Relaxed crystal structures

K3BP2 (P42/mnm), relaxed in r2SCAN:
{"group": "P4_2/mnm", "cell": {"a": 7.278, "c": 7.158}, "sites": [["K", "2b", 0, 0, 0.5], ["K", "4d", 0, 0.5, 0.25], ["B", "2a", 0, 0, 0], ["P", "4f", 0.1729, 0.1729, 0]]}

K3BP2 (Immm), relaxed in r2SCAN:
{"group": "Immm", "cell": {"a": 5.131, "b": 7.63, "c": 9.058}, "sites": [["K", "2a", 0, 0, 0], ["K", "4j", 0.5, 0, 0.302], ["B", "2c", 0.5, 0.5, 0], ["P", "4h", 0, 0.2316, 0.5]]}

Li3AlP2 (I-42d), relaxed in r2SCAN:
{"group": "I-42d", "cell": {"a": 5.83, "c": 11.365}, "sites": [["Al", "4a", 0, 0, 0], ["Li", "4b", 0, 0, 0.5], ["Li", "8c", 0, 0, 0.2599], ["P", "8d", 0.2226, 0.25, 0.125]]}

Al3AsP2 (Cmc21), relaxed in r2SCAN:
{"group": "Cmc2_1", "cell": {"a": 11.724, "b": 6.768, "c": 6.425}, "sites": [["Al", "4a", 0, 0.325, 0], ["Al", "8b", 0.1707, 0.8372, 0.0116], ["As", "4a", 0, 0.331, 0.3818], ["P", "8b", 0.168, 0.8348, 0.3824]]}

Al3AsP2 (P42/mmc), relaxed in r2SCAN:
{"group": "P4_2/mmc", "cell": {"a": 6.762, "c": 6.889}, "sites": [["Al", "2f", 0.5, 0.5, 0.25], ["Al", "4l", 0.2577, 0, 0.5], ["As", "2e", 0, 0, 0.25], ["P", "4m", 0.2543, 0.5, 0]]}

AlP (Pm-3n), relaxed in r2SCAN:
{"group": "Pm-3n", "cell": {"a": 6.721}, "sites": [["Al", "6c", 0.25, 0, 0.5], ["P", "6d", 0.25, 0.5, 0]]}

Li3AlP2 (Ibam), relaxed in r2SCAN:
{"group": "Ibam", "cell": {"a": 5.858, "b": 11.619, "c": 5.811}, "sites": [["Li", "4a", 0, 0, 0.25], ["Li", "8g", 0, 0.2448, 0.25], ["Al", "4b", 0.5, 0, 0.25], ["P", "8j", 0.2266, 0.6167, 0]]}
